Relaxed structures from a DFT study of Al on B's site beside a vacancy of N in free-standing monolayer h-BN

They can include metastable forms and reference structures, such as a clean host or a free molecule. Learned potentials proposed many of the starting structures, and made any amorphous part.

A slab (AlB80N80, charge -1), relaxed in r2SCAN+rVV10:
161
Lattice="22.4948 0 0 -11.2474 19.4811 0 0 0 16" pbc="T T F"
B 1.315 2.113 7.565
N 9.901 18.782 7.717
N 1.254 3.569 7.768
B 17.454 0.001 7.907
N 17.457 1.446 7.946
N 3.768 3.608 7.944
B 2.494 4.3 7.885
N 2.5 5.753 7.945
N 4.988 14.423 7.938
N 7.49 14.436 7.935
B 6.238 15.152 7.914
B 8.742 15.175 7.933
N 3.732 16.586 7.945
N 6.223 16.588 7.879
N 8.73 16.606 7.873
B 4.98 17.313 7.91
B 7.475 17.319 7.857
B 9.981 17.376 7.858
N 4.961 18.755 7.918
N 7.431 18.755 7.858
B 8.682 19.474 7.865
B 14.974 0 7.971
Al 0.001 0.514 7.988
N 2.561 1.443 7.972
N 14.975 1.445 8
N 19.937 1.442 8.045
B 3.782 2.165 8.038
B 13.737 2.169 8.049
B 16.226 2.168 8
B 18.714 2.164 8.02
B 0.002 4.264 8.009
B 5.006 4.328 8.005
N 0.001 5.733 8.017
N 5.006 5.773 7.992
B 1.244 6.462 7.974
B 3.745 6.479 7.972
B 6.25 6.496 8.024
N 1.248 7.915 7.991
N 3.748 7.927 7.981
N 6.251 7.941 8.015
B 0.001 8.636 8.034
B 2.495 8.64 7.985
B 4.996 8.653 7.994
B 7.499 8.667 8.033
N 0 10.084 8.041
N 2.497 10.088 7.992
N 4.997 10.098 7.988
N 7.499 10.11 8.018
B 1.248 10.807 8.016
B 3.745 10.813 7.984
B 6.246 10.825 7.992
B 8.749 10.84 8.031
N 1.247 12.252 8.02
N 3.744 12.257 7.976
N 6.245 12.267 7.972
N 8.749 12.282 8.006
B 2.495 12.976 7.993
B 4.993 12.983 7.961
B 7.496 12.998 7.971
B 9.999 13.018 8.023
N 2.492 14.419 7.988
N 9.999 14.458 7.989
B 1.246 15.142 8.029
B 3.74 15.145 7.954
B 11.247 15.208 8.041
N 1.244 16.585 8.034
N 11.247 16.647 8.021
B 2.489 17.311 7.992
N 2.482 18.755 8.001
B 10.005 0 8.138
B 12.49 -0.001 8.056
N 5.037 1.447 8.148
N 10.005 1.445 8.136
N 12.49 1.444 8.071
B 6.269 2.168 8.135
B 8.759 2.169 8.144
B 11.248 2.169 8.107
N 6.263 3.613 8.081
N 8.756 3.614 8.122
N 11.248 3.615 8.111
N 13.739 3.614 8.077
N 16.233 3.612 8.059
N 18.73 3.607 8.123
B 7.504 4.335 8.09
B 10 4.338 8.113
B 12.495 4.338 8.101
B 14.991 4.334 8.083
B 17.491 4.327 8.102
N -2.498 5.753 8.112
N 7.504 5.78 8.062
N 10 5.783 8.102
N 12.495 5.782 8.113
N 14.992 5.779 8.114
N 17.491 5.773 8.123
B -1.242 6.461 8.075
B 8.75 6.504 8.077
B 11.248 6.506 8.108
B 13.746 6.503 8.119
B 16.246 6.496 8.123
B 18.752 6.478 8.117
N -3.747 7.927 8.117
N -1.246 7.915 8.072
N 8.75 7.948 8.063
N 13.745 7.948 8.129
N 16.245 7.94 8.134
N 11.248 7.95 8.105
B -2.494 8.64 8.099
B -4.995 8.653 8.131
B 9.998 8.674 8.079
B 12.497 8.674 8.118
B 14.997 8.666 8.137
N -4.996 10.097 8.141
N -2.496 10.087 8.104
N 9.999 10.117 8.066
N 12.496 10.117 8.117
N 14.996 10.11 8.145
B -3.744 10.813 8.131
B -1.247 10.807 8.078
B 11.248 10.845 8.087
B 13.747 10.84 8.136
N -3.744 12.256 8.147
N -1.247 12.252 8.089
N 11.247 12.287 8.075
N 13.746 12.282 8.142
B -2.495 12.976 8.129
B 0 12.974 8.059
B 12.496 13.018 8.111
N -2.492 14.419 8.148
N 0 14.418 8.068
N 12.496 14.458 8.114
B -1.246 15.142 8.116
N -1.243 16.585 8.129
B 0 17.31 8.087
N 0 18.755 8.096
B 5.04 0.002 8.189
B 7.521 0 8.189
N 7.52 1.445 8.167
N -1.248 3.567 8.248
B 20.005 4.299 8.16
B -6.246 10.825 8.152
N -6.245 12.267 8.168
B -7.495 12.998 8.166
B -4.993 12.983 8.171
N -7.491 14.437 8.184
N -4.988 14.423 8.195
B -3.74 15.145 8.185
B -8.742 15.175 8.163
B -6.238 15.152 8.207
N -8.73 16.607 8.193
N -6.224 16.589 8.231
N -3.732 16.586 8.202
B -7.476 17.32 8.221
B -4.98 17.313 8.22
B -2.489 17.311 8.172
B -9.981 17.377 8.174
N -7.432 18.756 8.203
N -4.962 18.756 8.213
N -2.482 18.755 8.176
B -8.682 19.476 8.157
N -9.903 18.785 8.28
B 21.19 2.11 8.435

A slab (AlB80N80, charge -1), relaxed in HSE06:
161
Lattice="22.4557 0 0 -11.2278 19.4472 0 0 0 16" pbc="T T F"
B 1.303 2.109 7.509
N 1.245 3.561 7.72
N 2.563 1.441 7.836
N 3.761 3.603 7.804
B 2.486 4.292 7.798
B 4.997 4.321 7.846
N 9.874 18.755 7.789
N 5.034 1.443 7.941
N 7.51 1.442 7.948
B 3.781 2.161 7.872
B 6.262 2.164 7.924
B 8.745 2.166 7.945
N 6.254 3.607 7.884
N 8.742 3.608 7.925
B 7.493 4.328 7.897
B 9.984 4.331 7.939
N 2.494 5.742 7.874
N 4.996 5.764 7.856
N 7.492 5.77 7.887
N 9.983 5.773 7.931
B 1.241 6.448 7.937
B 3.738 6.467 7.878
B 6.239 6.485 7.877
B 8.735 6.493 7.909
N 3.741 7.912 7.908
N 6.24 7.927 7.894
N 8.735 7.934 7.913
B 2.49 8.623 7.942
B 4.987 8.637 7.909
B 7.486 8.652 7.908
B 9.981 8.659 7.938
N 4.988 10.079 7.928
N 7.487 10.093 7.921
N 9.982 10.1 7.945
B 6.235 10.806 7.929
B 8.734 10.821 7.935
N 6.234 12.245 7.941
N 8.734 12.261 7.941
B 7.482 12.976 7.941
N 7.477 14.411 7.943
B 6.226 15.125 7.948
B 8.726 15.149 7.94
N 6.212 16.559 7.948
N 8.712 16.579 7.921
B 7.46 17.289 7.937
B 9.959 17.349 7.891
B 5.035 0.001 7.979
B 7.509 -0.001 7.977
B 9.988 -0.001 7.984
B 12.468 -0.001 7.994
B 14.947 -0.001 8.002
B 17.421 0.001 8.004
Al 0 0.527 8.003
N 9.988 1.442 7.966
N 12.468 1.442 7.991
N 14.947 1.442 8.016
N 17.422 1.443 8.035
B 11.228 2.166 7.973
B 13.711 2.166 8.007
B 16.194 2.164 8.042
N 11.228 3.609 7.965
N 13.715 3.608 8.012
B 0 4.252 8.001
B 12.473 4.331 7.988
B 14.964 4.328 8.046
N 0 5.72 8.004
N 12.474 5.773 7.987
B 11.228 6.495 7.958
B 13.721 6.493 8.019
N 1.245 7.899 7.961
N 11.228 7.937 7.959
N 13.721 7.934 8.018
B 0.001 8.619 8.013
B 12.475 8.659 7.99
B 14.971 8.652 8.043
N 0.001 10.065 8.018
N 2.492 10.068 7.963
N 12.475 10.1 7.993
N 14.97 10.093 8.04
B -1.245 10.786 8.042
B 1.246 10.786 7.994
B 3.738 10.793 7.952
B 11.228 10.827 7.971
B 13.723 10.821 8.019
N -1.245 12.229 8.039
N 1.246 12.229 8.002
N 3.738 12.233 7.965
N 11.228 12.266 7.977
N 13.723 12.261 8.024
B 0.001 12.95 8.021
B -7.482 12.976 8.041
B -2.49 12.952 8.047
B 2.491 12.952 7.985
B 4.984 12.959 7.955
B 9.982 12.996 7.957
B 12.475 12.996 8.008
N -7.476 14.411 8.045
N -2.487 14.392 8.04
N 0 14.391 8.019
N 2.488 14.392 7.99
N 4.979 14.397 7.96
N 9.981 14.434 7.953
N 12.476 14.434 8.021
B -8.725 15.149 8.043
B -6.226 15.125 8.05
B -3.733 15.117 8.041
B -1.244 15.114 8.026
B 1.245 15.114 8.004
B 3.734 15.117 7.976
B 11.228 15.183 7.989
N -6.211 16.559 8.047
N -3.725 16.556 8.026
N -1.241 16.555 8.015
N 1.242 16.555 8.002
N 3.725 16.556 7.982
N 11.228 16.62 7.994
B -4.97 17.282 8.023
B -2.484 17.28 8.011
B 0 17.279 8.004
B 2.485 17.28 7.994
B 4.971 17.282 7.974
N -7.414 18.722 8.016
N -4.951 18.721 7.992
N -2.477 18.721 7.991
N 0 18.721 7.994
N 2.477 18.721 7.997
N 4.951 18.721 7.994
N 7.415 18.722 7.972
B -8.662 19.442 8.022
B 8.662 19.442 7.972
B 18.675 2.161 8.111
N 16.203 3.607 8.073
B 17.459 4.321 8.123
N -2.494 5.742 8.122
N 14.965 5.771 8.052
N 17.459 5.764 8.114
B -1.24 6.448 8.071
B 16.217 6.485 8.079
B 18.718 6.467 8.109
N -3.741 7.912 8.088
N -1.244 7.899 8.057
N 16.216 7.927 8.069
B -4.986 8.637 8.076
B -2.489 8.623 8.072
N -4.988 10.079 8.067
N -2.492 10.068 8.062
B -6.235 10.806 8.054
B -3.737 10.793 8.064
N -6.234 12.245 8.052
N -3.737 12.234 8.058
B -4.984 12.96 8.055
N -4.978 14.397 8.05
N -8.712 16.579 8.067
B -9.959 17.349 8.101
B -7.459 17.289 8.053
N 19.893 1.441 8.156
N 18.695 3.603 8.177
B 19.969 4.292 8.194
N -9.873 18.755 8.211
N -1.246 3.561 8.279
B 21.151 2.109 8.491

A slab (AlB80N80, charge -2, net moment 1 μB), relaxed in r2SCAN+rVV10:
161
Lattice="22.4948 0 0 -11.2474 19.4811 0 0 0 16" pbc="T T F"
B 7.476 -0.001 7.275
B 9.99 0 7.257
B 12.505 0 7.256
B 15.019 -0.001 7.272
N 4.929 1.44 7.34
N 7.465 1.442 7.285
N 9.988 1.443 7.269
N 12.508 1.443 7.269
N 15.031 1.442 7.285
N 17.567 1.44 7.339
B 6.191 2.154 7.325
B 8.724 2.158 7.292
B 11.248 2.159 7.285
B 13.772 2.158 7.292
B 16.304 2.154 7.326
N 8.732 3.601 7.33
N 11.248 3.602 7.323
N 13.763 3.601 7.332
B 9.99 4.319 7.35
N 0 14.438 7.346
B -1.252 15.158 7.329
B 1.253 15.158 7.327
N -3.757 16.598 7.32
N -1.253 16.6 7.286
N 1.253 16.6 7.284
N 3.757 16.597 7.316
B -5.015 17.318 7.344
B -2.509 17.32 7.284
B 0 17.32 7.27
B 2.509 17.32 7.281
B 5.016 17.318 7.339
N -5.018 18.76 7.297
N -2.51 18.763 7.26
N 0 18.763 7.252
N 2.51 18.763 7.258
N 5.018 18.76 7.292
B -6.283 19.476 7.344
B 6.283 19.476 7.34
N 2.355 1.427 7.449
N 20.14 1.426 7.449
B 3.633 2.143 7.402
B 18.863 2.142 7.404
N 3.702 3.594 7.44
N 6.217 3.599 7.362
N 16.279 3.598 7.365
N 18.793 3.593 7.448
B 4.958 4.31 7.42
B 7.473 4.316 7.367
B 12.506 4.319 7.351
B 15.023 4.316 7.371
B 17.538 4.31 7.426
N 7.485 5.761 7.414
N 9.993 5.763 7.4
N 12.502 5.762 7.402
N 15.011 5.761 7.419
B 8.739 6.482 7.429
B 11.248 6.483 7.427
B 13.757 6.482 7.433
N -3.751 12.27 7.448
N -1.25 12.275 7.426
N 1.251 12.275 7.424
N 3.751 12.27 7.442
B -2.502 12.994 7.412
B 0 12.996 7.398
B 2.502 12.994 7.408
N -5.003 14.431 7.426
N -2.502 14.436 7.364
N 2.502 14.436 7.36
N 5.003 14.431 7.42
B -3.756 15.156 7.368
B 3.757 15.156 7.363
N -6.257 16.593 7.434
N 6.257 16.592 7.427
N -7.51 18.755 7.446
N 7.51 18.754 7.441
B -1.012 2.161 7.53
B 1.014 2.163 7.518
B -2.457 4.315 7.547
B 2.459 4.316 7.538
N 4.98 5.761 7.461
N 17.516 5.76 7.47
B -3.732 6.486 7.519
B 3.733 6.487 7.511
B 6.232 6.481 7.452
B 16.264 6.481 7.459
N -3.743 7.936 7.52
N 3.744 7.937 7.512
N 6.242 7.928 7.48
N 8.744 7.927 7.475
N 11.248 7.926 7.48
N 13.752 7.926 7.48
N 16.254 7.928 7.487
B 9.996 8.649 7.503
B 12.5 8.649 7.505
B 15.002 8.65 7.497
B -4.993 8.654 7.502
B -2.499 8.668 7.529
B 0 8.673 7.545
B 2.499 8.668 7.523
B 4.993 8.654 7.494
B 7.493 8.65 7.491
N -4.997 10.1 7.497
N -2.5 10.111 7.496
N 0 10.116 7.5
N 2.5 10.111 7.491
N 4.998 10.1 7.49
N 7.497 10.095 7.517
N 14.998 10.095 7.523
B -6.248 10.821 7.509
B -3.75 10.828 7.481
B -1.25 10.833 7.476
B 1.251 10.833 7.473
B 3.751 10.828 7.475
B 6.249 10.821 7.502
N -6.25 12.264 7.505
N 6.25 12.263 7.498
B -5.003 12.99 7.46
B 5.003 12.99 7.453
B 7.501 12.987 7.547
N 7.501 14.427 7.549
B -6.257 15.154 7.472
B 6.257 15.154 7.466
B -7.514 17.317 7.527
B 7.514 17.317 7.521
N -1.206 3.618 7.603
N 1.208 3.618 7.591
B 0 4.374 7.612
N -2.483 5.773 7.563
N 0 5.812 7.618
N 2.484 5.773 7.555
B -1.248 6.512 7.589
B 1.249 6.512 7.584
N -1.25 7.956 7.562
N 1.251 7.957 7.558
N 9.998 10.093 7.554
N 12.498 10.093 7.556
B 8.748 10.82 7.554
B 11.248 10.819 7.587
B 13.747 10.82 7.559
N 8.75 12.262 7.591
N 13.746 12.262 7.595
B 14.994 12.988 7.553
N -7.501 14.427 7.556
B -8.776 19.462 7.645
B 8.775 19.461 7.641
N 11.248 12.26 7.651
B 10 12.991 7.659
B 12.495 12.991 7.662
N 9.999 14.429 7.731
N 12.496 14.429 7.734
B -8.751 15.156 7.66
B 8.751 15.156 7.655
N -8.748 16.588 7.687
N 8.748 16.588 7.681
B 11.247 15.171 7.818
B -9.982 17.34 7.933
B 9.981 17.339 7.929
N 11.247 16.602 7.971
N -9.905 18.748 8.084
N 9.904 18.747 8.079
Al -0.003 0.351 8.748

A slab (AlB80N80, charge +1), relaxed in rev-vdW-DF2:
161
Lattice="22.5838 0 0 -11.2919 19.5581 0 0 0 16" pbc="T T F"
B 10.044 0.002 7.843
B 12.54 0.002 7.815
B 15.035 0.002 7.826
N 12.544 1.452 7.829
N 15.048 1.452 7.835
B 11.292 2.179 7.849
B 13.793 2.179 7.837
N -1.256 7.965 7.85
N 1.256 7.964 7.841
N 3.767 7.967 7.841
B 0 8.694 7.835
B 2.514 8.694 7.831
B 5.025 8.695 7.844
N -2.51 10.137 7.849
N 0 10.135 7.818
N 2.51 10.136 7.816
N 5.02 10.139 7.835
B -1.255 10.863 7.829
B 1.255 10.863 7.809
B 3.766 10.863 7.82
N -1.254 12.308 7.823
N 1.254 12.308 7.799
N 3.762 12.309 7.816
B -2.508 13.033 7.85
B 0 13.034 7.806
B 2.508 13.033 7.803
B 5.016 13.032 7.841
N 0 14.482 7.802
N 2.506 14.481 7.798
N 5.012 14.48 7.845
B -1.252 15.207 7.824
B 1.252 15.207 7.796
B 3.758 15.205 7.818
N -1.252 16.657 7.826
N 1.252 16.657 7.795
N 3.754 16.655 7.817
B 0 17.383 7.81
B 2.501 17.382 7.803
N 0 18.833 7.818
N 2.499 18.833 7.807
N 4.993 18.832 7.849
B 7.549 0.001 7.891
N 7.536 1.452 7.894
N 10.04 1.452 7.855
N 17.554 1.452 7.891
B 6.291 2.18 7.916
B 8.791 2.179 7.877
B 16.293 2.18 7.86
B 18.788 2.186 7.928
N 3.77 3.626 7.938
N 6.28 3.627 7.904
N 8.787 3.627 7.884
N 11.292 3.627 7.867
N 13.797 3.627 7.856
N 16.304 3.627 7.865
N 18.815 3.626 7.904
B 0 4.373 7.938
B 2.534 4.365 7.93
B 5.037 4.356 7.905
B 7.539 4.354 7.89
B 10.041 4.353 7.882
B 12.543 4.353 7.871
B 15.045 4.354 7.866
B 17.548 4.356 7.879
B 20.05 4.365 7.913
N -2.513 5.797 7.884
N 0 5.795 7.891
N 2.513 5.797 7.886
N 5.024 5.798 7.879
N 7.532 5.799 7.885
N 10.039 5.8 7.895
N 12.545 5.8 7.894
N 15.052 5.799 7.883
N 17.56 5.798 7.877
B -1.261 6.529 7.874
B 1.262 6.529 7.872
B 3.776 6.527 7.867
B 6.283 6.526 7.874
B 8.788 6.526 7.893
B 11.292 6.526 7.905
B 13.796 6.526 7.899
B 16.301 6.526 7.885
B 18.808 6.527 7.876
N -3.767 7.968 7.87
N 6.277 7.97 7.862
N 8.785 7.972 7.899
N 11.292 7.973 7.924
N 13.799 7.972 7.921
N 16.308 7.97 7.898
B -2.514 8.694 7.855
B 7.533 8.697 7.882
B 10.039 8.698 7.922
B 12.545 8.698 7.935
B 15.051 8.697 7.92
B 17.56 8.695 7.888
N -5.019 10.139 7.897
N 7.53 10.143 7.886
N 10.038 10.145 7.941
N 15.055 10.143 7.938
B -6.274 10.864 7.925
B -3.765 10.863 7.874
B 6.275 10.864 7.861
B 8.784 10.868 7.925
N -6.27 12.31 7.938
N -3.761 12.309 7.878
N 6.271 12.31 7.868
N 8.783 12.316 7.947
B -5.015 13.032 7.912
B 7.525 13.032 7.916
N -5.011 14.48 7.919
N -2.505 14.481 7.851
N 7.52 14.48 7.936
B -3.757 15.205 7.885
B 6.263 15.2 7.894
N -3.754 16.655 7.887
N 6.255 16.65 7.901
B -5.001 17.377 7.924
B -2.501 17.382 7.857
B 5.002 17.377 7.853
N -4.992 18.832 7.921
N -2.499 18.833 7.861
B 6.229 19.555 7.895
N 2.512 1.446 8.042
N 20.072 1.445 7.999
N 5.03 1.453 7.954
B 1.338 2.236 8.03
B 3.796 2.187 7.977
B 21.246 2.236 8.007
N -1.251 3.627 7.955
N 1.251 3.627 7.968
N 12.546 10.145 7.958
B 11.292 10.869 7.967
B 13.8 10.868 7.961
N 11.292 12.318 7.999
N 13.801 12.316 7.985
B -7.524 13.032 7.972
B 10.037 13.04 7.995
B 12.546 13.04 8.014
N -7.519 14.48 7.991
N 10.036 14.492 8.034
B -8.772 15.199 8.043
B -6.262 15.2 7.959
B 8.772 15.199 8.003
N 8.76 16.647 8.035
N -6.254 16.65 7.966
B -7.501 17.365 8.026
B 7.501 17.365 7.969
N -7.467 18.825 8.023
N 7.467 18.824 7.96
B 8.7 19.518 8.048
B -6.228 19.556 7.963
N 12.547 14.491 8.055
B 11.291 15.217 8.08
N -8.76 16.647 8.079
N 11.291 16.676 8.141
B 10.008 17.37 8.127
B -8.7 19.518 8.095
Al -0.001 0.333 8.2
B -10.01 17.37 8.151
N -9.913 18.81 8.205
N 9.911 18.81 8.175

A slab (AlB80N80, net moment 1 μB), relaxed in rev-vdW-DF2:
161
Lattice="22.5838 0 0 -11.2919 19.5581 0 0 0 16" pbc="T T F"
B 1.335 2.17 7.712
N 1.257 3.598 7.811
N 3.781 3.625 7.849
B 2.52 4.338 7.844
B 5.068 -0.001 7.939
B 7.554 0 7.903
B 10.045 0 7.884
B 12.539 0.001 7.89
B 15.03 0.001 7.92
N 2.565 1.448 7.896
N 5.056 1.452 7.917
N 7.549 1.451 7.888
N 10.044 1.451 7.88
N 12.54 1.451 7.896
N 15.035 1.452 7.934
B 3.811 2.181 7.896
B 6.301 2.179 7.891
B 8.796 2.179 7.879
B 11.292 2.179 7.888
B 13.788 2.179 7.92
N 6.288 3.628 7.87
N 8.791 3.629 7.874
N 11.292 3.629 7.893
N 13.793 3.629 7.931
B 5.035 4.352 7.857
B 7.539 4.355 7.869
B 10.041 4.356 7.884
B 12.543 4.356 7.915
N 2.512 5.783 7.875
N 5.026 5.798 7.856
N 7.534 5.803 7.866
N 10.04 5.805 7.888
N 12.544 5.805 7.924
B 1.254 6.502 7.909
B 3.768 6.514 7.868
B 6.28 6.525 7.863
B 8.787 6.53 7.88
B 11.292 6.531 7.91
N 1.253 7.951 7.909
N 3.765 7.961 7.875
N 6.276 7.972 7.87
N 8.785 7.978 7.888
N 11.292 7.98 7.92
B 0 8.678 7.937
B 2.508 8.681 7.889
B 5.02 8.691 7.873
B 7.531 8.701 7.883
B 10.038 8.706 7.909
B 12.545 8.706 7.943
N 0 10.126 7.925
N 2.508 10.129 7.89
N 5.018 10.138 7.879
N 7.529 10.148 7.893
N 10.038 10.154 7.921
B -1.254 10.853 7.939
B 1.253 10.853 7.903
B 3.762 10.858 7.883
B 6.272 10.867 7.888
B 8.784 10.878 7.911
B 11.292 10.882 7.944
N -1.253 12.301 7.926
N 1.253 12.301 7.896
N 3.76 12.305 7.885
N 6.27 12.314 7.895
N 8.783 12.326 7.922
B -2.506 13.028 7.937
B 0 13.027 7.906
B 2.506 13.028 7.887
B 5.013 13.033 7.89
B 7.525 13.043 7.912
B 10.038 13.059 7.945
N -2.503 14.477 7.927
N 0 14.476 7.897
N 2.503 14.477 7.885
N 5.008 14.48 7.893
N 7.52 14.489 7.92
B -3.755 15.203 7.941
B -1.251 15.202 7.906
B 1.251 15.202 7.888
B 3.755 15.203 7.889
B 6.261 15.206 7.908
B 8.774 15.221 7.939
N -3.748 16.652 7.93
N -1.249 16.652 7.897
N 1.25 16.652 7.885
N 3.749 16.652 7.895
N 6.249 16.653 7.916
N 8.762 16.665 7.939
B -4.997 17.378 7.947
B -2.498 17.379 7.906
B 0 17.38 7.887
B 2.499 17.38 7.891
B 4.998 17.379 7.914
B 7.5 17.378 7.935
B 10.014 17.415 7.941
N -4.982 18.829 7.927
N -2.493 18.83 7.895
N 0 18.83 7.883
N 2.493 18.83 7.897
N 4.982 18.83 7.932
N 9.926 18.844 7.89
B 17.515 0 7.964
Al 0 0.448 8.029
N 17.528 1.452 7.982
B 16.283 2.18 7.967
B 18.772 2.182 8.038
N 16.295 3.629 7.986
B -0.001 4.318 7.979
B 15.044 4.355 7.963
B 17.548 4.353 8.026
N -2.513 5.784 8.037
N -0.001 5.768 7.964
N 15.049 5.803 7.971
N 17.557 5.799 8.019
B -1.255 6.503 8.001
B 13.796 6.53 7.95
B 16.303 6.526 7.993
B 18.815 6.515 8.019
N -3.765 7.962 7.998
N -1.254 7.951 7.977
N 13.798 7.978 7.957
N 16.307 7.973 7.987
B -5.02 8.691 7.989
B -2.509 8.681 7.981
B 15.053 8.701 7.973
N -5.018 10.138 7.98
N -2.508 10.129 7.963
N 15.054 10.148 7.975
N 12.545 10.154 7.953
B -6.273 10.867 7.978
B -3.762 10.858 7.967
B 13.8 10.878 7.97
N -6.27 12.314 7.978
N -3.76 12.305 7.957
N 11.292 12.33 7.958
N 13.801 12.326 7.981
B -7.524 13.043 7.985
B -5.013 13.033 7.967
B 12.546 13.058 7.98
N -7.519 14.489 7.993
N -5.008 14.48 7.964
N 10.037 14.508 7.954
N 12.547 14.508 7.999
B -8.774 15.221 8.008
B -6.261 15.206 7.982
B 11.292 15.248 7.987
N -8.761 16.664 8.032
N -6.248 16.652 7.982
N 11.293 16.701 8.004
B -7.499 17.378 8.006
N -7.457 18.826 7.982
N 7.458 18.827 7.968
B -8.7 19.537 8.013
B 8.7 19.538 7.984
N 20.017 1.45 8.089
N 18.801 3.626 8.07
B 20.062 4.34 8.09
B -10.013 17.416 8.072
N -1.259 3.601 8.158
N -9.923 18.844 8.154
B 21.243 2.175 8.288

A slab (AlB80N80, charge -1), relaxed in rev-vdW-DF2:
161
Lattice="22.5838 0 0 -11.2919 19.5581 0 0 0 16" pbc="T T F"
B 1.313 2.118 7.548
N 1.254 3.579 7.74
B 2.501 4.316 7.827
N 9.938 18.859 7.756
B 12.539 -0.001 7.938
B 15.033 0 7.911
B 17.523 0.001 7.905
N 2.572 1.448 7.923
N 15.034 1.45 7.938
N 17.526 1.452 7.942
N 3.781 3.622 7.861
B 5.025 4.345 7.899
N 2.508 5.775 7.882
N 5.024 5.796 7.892
N 7.533 5.803 7.937
B 1.248 6.486 7.921
B 3.759 6.504 7.891
B 6.274 6.522 7.915
N 1.252 7.945 7.927
N 3.762 7.958 7.899
N 6.275 7.972 7.915
B 2.504 8.673 7.91
B 5.015 8.687 7.905
B 7.528 8.701 7.934
N 2.506 10.126 7.912
N 5.017 10.137 7.904
N 7.529 10.15 7.932
B 1.252 10.849 7.932
B 3.759 10.855 7.903
B 6.271 10.868 7.913
N 1.252 12.3 7.928
N 3.759 12.304 7.897
N 6.27 12.315 7.904
N 8.783 12.33 7.945
B 2.505 13.027 7.906
B 5.013 13.034 7.892
B 7.525 13.05 7.916
N 2.502 14.475 7.9
N 5.008 14.48 7.88
N 7.52 14.494 7.9
B 1.251 15.201 7.923
B 3.755 15.204 7.884
B 6.262 15.211 7.877
B 8.777 15.235 7.913
N 1.249 16.65 7.922
N 3.747 16.651 7.881
N 6.248 16.654 7.86
N 8.764 16.673 7.878
B 2.499 17.379 7.903
B 5 17.381 7.874
B 7.504 17.388 7.862
B 10.02 17.445 7.872
N 2.492 18.828 7.912
N 4.981 18.829 7.89
N 7.46 18.829 7.879
B 8.714 19.552 7.897
B 7.551 -0.001 8.029
B 10.045 -0.001 7.981
Al 0.001 0.526 8.013
N 7.551 1.45 8.008
N 10.045 1.45 7.978
N 5.059 1.451 8.03
N 12.54 1.45 7.951
B 3.798 2.173 7.955
B 6.296 2.176 7.997
B 8.794 2.178 7.986
B 11.292 2.178 7.968
B 13.791 2.178 7.956
B 16.289 2.177 7.963
B 18.786 2.174 8.027
N 6.288 3.627 7.95
N 8.791 3.628 7.973
N 11.292 3.629 7.976
N 13.793 3.629 7.982
N 16.296 3.627 8.013
B 0 4.281 7.989
B 7.534 4.352 7.954
B 10.04 4.355 7.974
B 12.544 4.355 7.987
B 15.05 4.352 8.009
N 0 5.755 7.982
N 10.039 5.805 7.974
N 12.544 5.805 8.003
N 15.051 5.803 8.035
B -1.248 6.487 8.036
B 8.784 6.529 7.955
B 11.292 6.532 7.992
B 13.8 6.529 8.025
N -1.252 7.946 8.017
N 8.785 7.979 7.955
N 11.292 7.982 7.999
N 13.799 7.979 8.037
B -2.504 8.674 8.034
B 0 8.67 7.969
B 10.038 8.708 7.978
B 12.546 8.708 8.022
N -2.506 10.127 8.023
N 0 10.124 7.962
N 10.038 10.157 7.979
N 12.546 10.157 8.03
B -1.252 10.849 7.991
B -3.759 10.855 8.042
B 8.783 10.883 7.952
B 11.292 10.888 8.007
N -3.759 12.304 8.042
N -1.252 12.3 7.986
N 11.292 12.336 8.01
B -2.505 13.027 8.016
B 0 13.025 7.954
B 10.039 13.07 7.971
B 12.545 13.07 8.046
N -2.502 14.475 8.018
N 0 14.474 7.951
N 10.038 14.516 7.957
B -3.754 15.204 8.05
B -1.251 15.201 7.984
B 11.292 15.268 8.012
N -1.249 16.65 7.983
N 11.292 16.713 8.014
B -2.499 17.379 8.016
B 0 17.378 7.952
N -2.492 18.828 8.011
N 0 18.828 7.955
B 5.062 0.001 8.068
N 20.012 1.449 8.076
N 18.803 3.623 8.113
B 17.559 4.345 8.069
B 20.082 4.317 8.147
N -2.508 5.776 8.081
N 17.56 5.796 8.075
B 16.31 6.522 8.057
B 18.825 6.504 8.071
N -3.762 7.958 8.057
N 16.309 7.972 8.059
B -5.015 8.687 8.059
B 15.056 8.701 8.052
N -5.016 10.137 8.057
N 15.055 10.15 8.059
B -6.27 10.868 8.064
B 13.801 10.883 8.051
N -6.269 12.315 8.072
N 13.801 12.33 8.063
B -7.525 13.05 8.078
B -5.012 13.034 8.064
N -7.519 14.494 8.095
N -5.007 14.48 8.074
N 12.546 14.515 8.063
B -8.776 15.235 8.097
B -6.261 15.211 8.098
N -8.763 16.673 8.134
N -6.247 16.654 8.114
N -3.746 16.651 8.052
B -7.503 17.388 8.133
B -4.999 17.381 8.08
N -7.458 18.829 8.114
N -4.98 18.829 8.065
B -8.713 19.552 8.111
N -1.254 3.582 8.244
B -10.018 17.446 8.152
N -9.935 18.86 8.271
B 21.268 2.123 8.452
